Relaxed structures from a DFT study of C on N's site next to Ge on Si's site in Si3N4 (P63/m)

They can include metastable forms, forms that only their symmetry keeps from distorting, and reference structures, such as a clean host or a free molecule. Many lattices were held, and may come from another functional. Learned potentials proposed many of the starting structures, and made any amorphous part.

A supercell with the defect (1 C, 1 Ge, 47 N and 35 Si atoms, charge -1), relaxed in r2SCAN:
84
Lattice="3.8027 -6.5865 -5.8122 3.8027 6.5865 -5.8122 7.6055 0 5.8122" pbc="T T T"
N 6.215 -2.055 -9.426
N 9.98 -0.199 -9.446
Si 5.403 -1.551 -7.982
Si 10.016 -1.15 -7.992
Si 7.408 2.702 -7.982
N 5.249 0.155 -7.891
Si 7.826 -2.676 -6.53
N 6.232 -2.006 -6.52
N 9.966 -0.206 -6.546
Si 5.209 1.144 -6.509
Si 9.825 1.523 -6.537
N 6.587 2.2 -6.532
C 12.803 0.136 -5.159
N 5.174 -4.61 -5.092
Si 3.586 -3.899 -5.096
N 11.396 -2.261 -5.089
N 3.812 -2.179 -5.094
N 8.638 -2.169 -5.083
Si 12.999 -1.577 -5.099
Si 5.404 -1.524 -5.079
Si 10.074 -1.154 -5.089
N 5.249 0.201 -5.059
N 8.968 1.971 -5.089
Si 7.393 2.687 -5.082
N 4.81 4.406 -5.088
N 7.597 4.403 -5.078
Si 6.207 5.435 -5.085
Ge 12.781 1.115 -3.65
Si 6.005 -5.057 -3.634
N 7.602 -4.387 -3.65
N 2.82 -4.315 -3.617
Si 7.826 -2.671 -3.635
N 6.235 -1.975 -3.623
N 2.401 -0.208 -3.63
N 9.993 -0.201 -3.63
Si 5.197 1.153 -3.625
Si 9.795 1.525 -3.629
N 3.812 2.178 -3.635
N 6.585 2.19 -3.629
N 11.332 2.261 -3.588
Si 4.008 3.896 -3.629
N 5.182 -4.605 -2.174
Si 11.192 -3.909 -2.192
N 3.815 -2.17 -2.151
N 8.625 -2.166 -2.181
N 11.408 -2.198 -2.196
Si 5.405 -1.513 -2.173
Si 10.033 -1.153 -2.184
Si 2.423 -1.149 -2.174
N 5.221 0.207 -2.181
N 8.953 1.947 -2.171
Si 7.389 2.681 -2.172
N 4.82 4.402 -2.18
N 7.594 4.397 -2.179
Si 9.191 5.074 -2.175
N 7.598 -4.37 -0.759
N 10.014 4.51 -0.762
Si 8.989 -5.437 -0.75
N 10.379 -4.361 -0.749
Si 7.817 -2.671 -0.727
N 6.234 -1.955 -0.72
N 2.388 -0.199 -0.722
N 10.001 -0.21 -0.728
Si 5.174 1.154 -0.736
Si 2.204 1.526 -0.729
Si 9.823 1.515 -0.731
N 3.8 2.194 -0.738
N 6.578 2.159 -0.732
N 11.425 2.171 -0.715
Si 11.617 3.889 -0.737
N 8.619 -2.161 0.729
Si 5.387 -1.507 0.725
Si 10.029 -1.154 0.726
N 5.193 0.211 0.708
N 8.978 1.939 0.724
Si 7.387 2.636 0.723
Si 7.797 -2.646 2.185
N 6.219 -1.935 2.172
Si 5.175 1.15 2.163
Si 9.82 1.516 2.178
N 6.585 2.152 2.174
N 8.623 -2.159 3.635
N 5.208 0.208 3.592
N 8.975 1.961 3.627

A supercell with the defect (1 C, 1 Ge, 47 N and 35 Si atoms, charge -1), relaxed in HSE06:
84
Lattice="3.8027 -6.5865 -5.8122 3.8027 6.5865 -5.8122 7.6055 0 5.8122" pbc="T T T"
N 6.217 -2.052 -9.427
N 9.981 -0.198 -9.447
Si 5.403 -1.551 -7.984
Si 10.017 -1.149 -7.992
Si 7.407 2.701 -7.983
N 5.243 0.157 -7.893
Si 7.828 -2.676 -6.529
N 6.233 -2.004 -6.522
N 9.967 -0.205 -6.547
Si 5.207 1.142 -6.508
Si 9.825 1.525 -6.536
N 6.587 2.197 -6.533
C 12.791 0.136 -5.156
N 5.174 -4.609 -5.091
Si 3.584 -3.901 -5.096
N 11.397 -2.263 -5.091
N 3.811 -2.181 -5.095
N 8.64 -2.168 -5.083
Si 12.999 -1.578 -5.1
Si 5.403 -1.526 -5.08
Si 10.08 -1.152 -5.09
N 5.244 0.199 -5.059
N 8.969 1.973 -5.088
Si 7.393 2.687 -5.083
N 4.812 4.406 -5.087
N 7.597 4.402 -5.079
Si 6.209 5.436 -5.085
N 7.602 -4.386 -3.651
Si 6.006 -5.055 -3.633
N 2.82 -4.323 -3.618
Si 7.828 -2.671 -3.635
N 6.236 -1.976 -3.625
N 2.4 -0.208 -3.631
N 9.992 -0.2 -3.631
Ge 12.778 1.117 -3.647
Si 5.196 1.152 -3.624
Si 9.795 1.527 -3.628
N 3.812 2.178 -3.634
N 6.585 2.188 -3.63
N 11.334 2.261 -3.586
Si 4.01 3.895 -3.629
N 5.182 -4.604 -2.173
Si 11.191 -3.909 -2.192
N 3.815 -2.171 -2.152
N 8.625 -2.166 -2.18
N 11.408 -2.198 -2.197
Si 5.405 -1.515 -2.174
Si 10.034 -1.152 -2.184
Si 2.425 -1.149 -2.175
N 5.219 0.206 -2.18
N 8.955 1.951 -2.17
Si 7.388 2.681 -2.173
N 4.822 4.402 -2.179
N 7.595 4.397 -2.18
Si 9.191 5.073 -2.175
N 7.598 -4.369 -0.761
N 10.017 4.514 -0.762
Si 8.985 -5.438 -0.75
N 10.379 -4.366 -0.75
Si 7.818 -2.671 -0.727
N 6.234 -1.955 -0.721
N 2.389 -0.198 -0.724
N 10.001 -0.209 -0.728
Si 5.173 1.153 -0.735
Si 2.205 1.528 -0.728
Si 9.823 1.517 -0.73
N 3.801 2.195 -0.737
N 6.577 2.158 -0.734
N 11.425 2.171 -0.713
Si 11.619 3.889 -0.736
N 8.619 -2.162 0.731
Si 5.387 -1.509 0.724
Si 10.03 -1.154 0.725
N 5.194 0.211 0.709
N 8.978 1.941 0.725
Si 7.386 2.635 0.722
Si 7.797 -2.647 2.186
N 6.219 -1.935 2.172
Si 5.174 1.15 2.164
Si 9.82 1.518 2.179
N 6.584 2.153 2.173
N 8.625 -2.16 3.636
N 5.207 0.207 3.593
N 8.975 1.963 3.628

A supercell with the defect (1 C, 1 Ge, 47 N and 35 Si atoms, charge -1), relaxed in PBEsol:
84
Lattice="3.8027 -6.5865 -5.8122 3.8027 6.5865 -5.8122 7.6055 0 5.8122" pbc="T T T"
N 6.225 -2.067 -9.427
N 9.985 -0.184 -9.446
Si 5.41 -1.567 -7.983
Si 10.026 -1.135 -7.992
Si 7.389 2.703 -7.983
N 5.248 0.143 -7.894
Si 7.846 -2.676 -6.528
N 6.242 -2.019 -6.521
N 9.964 -0.191 -6.548
Si 5.2 1.13 -6.508
Si 9.817 1.539 -6.537
N 6.572 2.199 -6.532
C 12.77 0.12 -5.156
N 5.163 -4.599 -5.092
Si 3.567 -3.899 -5.096
N 11.399 -2.267 -5.089
N 3.811 -2.181 -5.094
N 8.658 -2.162 -5.084
Si 13.006 -1.596 -5.098
Si 5.41 -1.541 -5.08
Si 10.098 -1.136 -5.089
N 5.246 0.186 -5.06
N 8.96 1.984 -5.089
Si 7.378 2.69 -5.082
N 4.825 4.411 -5.088
N 7.598 4.403 -5.077
Si 6.219 5.45 -5.084
N 7.602 -4.386 -3.653
Si 5.999 -5.04 -3.634
N 2.797 -4.32 -3.618
Si 7.846 -2.671 -3.638
N 6.246 -1.988 -3.624
N 2.407 -0.194 -3.63
N 9.995 -0.187 -3.628
Si 5.188 1.139 -3.625
Ge 12.767 1.101 -3.648
Si 9.789 1.54 -3.629
N 3.813 2.178 -3.636
N 6.571 2.187 -3.629
N 11.337 2.26 -3.583
Si 4.027 3.894 -3.63
N 5.171 -4.593 -2.175
Si 11.176 -3.908 -2.192
N 3.815 -2.171 -2.151
N 8.639 -2.163 -2.181
N 11.408 -2.198 -2.197
Si 5.412 -1.53 -2.174
Si 2.435 -1.135 -2.174
Si 10.043 -1.14 -2.183
N 5.215 0.192 -2.182
N 8.944 1.958 -2.171
Si 7.373 2.683 -2.172
N 4.836 4.405 -2.181
N 7.595 4.397 -2.178
Si 9.197 5.059 -2.174
N 7.597 -4.37 -0.762
N 10.024 4.497 -0.76
Si 8.975 -5.449 -0.75
N 10.362 -4.367 -0.748
Si 7.834 -2.672 -0.728
N 6.244 -1.965 -0.72
N 2.395 -0.183 -0.722
N 10.008 -0.195 -0.728
Si 5.163 1.14 -0.737
Si 2.199 1.544 -0.728
Si 9.818 1.532 -0.731
N 3.801 2.197 -0.739
N 6.563 2.154 -0.733
N 11.427 2.171 -0.714
Si 11.636 3.887 -0.737
N 8.632 -2.157 0.729
Si 5.393 -1.523 0.725
Si 10.039 -1.141 0.726
N 5.188 0.197 0.708
N 8.968 1.947 0.724
Si 7.37 2.632 0.723
Si 7.815 -2.648 2.185
N 6.229 -1.945 2.173
Si 5.164 1.137 2.163
Si 9.815 1.532 2.179
N 6.57 2.147 2.175
N 8.638 -2.153 3.636
N 5.201 0.194 3.594
N 8.965 1.971 3.627

A supercell with the defect (1 C, 1 Ge, 47 N and 35 Si atoms, charge -1), relaxed in RPBE:
84
Lattice="3.8027 -6.5865 -5.8122 3.8027 6.5865 -5.8122 7.6055 0 5.8122" pbc="T T T"
N 6.224 -2.063 -9.427
N 9.979 -0.186 -9.446
Si 5.411 -1.567 -7.982
Si 10.023 -1.137 -7.992
Si 7.393 2.703 -7.983
N 5.257 0.142 -7.89
Si 7.843 -2.675 -6.528
N 6.242 -2.017 -6.52
N 9.96 -0.193 -6.547
Si 5.204 1.131 -6.507
Si 9.817 1.536 -6.537
N 6.575 2.198 -6.532
C 12.78 0.119 -5.162
N 5.162 -4.605 -5.092
Si 3.571 -3.899 -5.097
N 11.398 -2.267 -5.089
N 3.812 -2.18 -5.095
N 8.654 -2.159 -5.083
Si 13.006 -1.593 -5.099
Si 5.411 -1.538 -5.079
Si 10.095 -1.138 -5.089
N 5.253 0.188 -5.059
N 8.958 1.979 -5.089
Si 7.38 2.689 -5.082
N 4.819 4.415 -5.088
N 7.597 4.404 -5.077
Si 6.215 5.449 -5.084
N 7.602 -4.386 -3.652
Ge 12.77 1.1 -3.651
Si 5.998 -5.043 -3.634
N 2.803 -4.319 -3.619
Si 7.843 -2.67 -3.637
N 6.246 -1.984 -3.624
N 2.403 -0.196 -3.63
N 9.993 -0.189 -3.629
Si 5.191 1.141 -3.625
Si 9.788 1.537 -3.629
N 3.813 2.178 -3.637
N 6.574 2.187 -3.629
N 11.333 2.262 -3.584
Si 4.024 3.895 -3.63
N 5.171 -4.598 -2.174
Si 11.178 -3.91 -2.191
N 3.815 -2.17 -2.151
N 8.635 -2.16 -2.181
N 11.408 -2.199 -2.197
Si 5.412 -1.526 -2.174
Si 2.432 -1.136 -2.174
Si 10.041 -1.142 -2.183
N 5.221 0.195 -2.182
N 8.942 1.952 -2.171
Si 7.375 2.683 -2.172
N 4.831 4.408 -2.181
N 7.594 4.398 -2.178
Si 9.197 5.062 -2.174
Si 8.978 -5.449 -0.75
N 7.598 -4.37 -0.76
N 10.022 4.499 -0.761
N 10.366 -4.369 -0.748
Si 7.831 -2.671 -0.727
N 6.244 -1.961 -0.72
N 2.391 -0.185 -0.722
N 10.004 -0.198 -0.728
Si 5.166 1.142 -0.737
Si 2.199 1.54 -0.728
Si 9.818 1.529 -0.731
N 3.801 2.196 -0.739
N 6.567 2.152 -0.733
N 11.427 2.17 -0.714
Si 11.633 3.888 -0.737
N 8.628 -2.154 0.729
Si 5.393 -1.519 0.724
Si 10.037 -1.142 0.726
N 5.191 0.2 0.708
N 8.967 1.941 0.724
Si 7.373 2.631 0.723
Si 7.811 -2.645 2.185
N 6.229 -1.938 2.173
Si 5.166 1.139 2.163
Si 9.815 1.529 2.179
N 6.574 2.144 2.175
N 8.633 -2.149 3.636
N 5.206 0.196 3.593
N 8.964 1.965 3.627
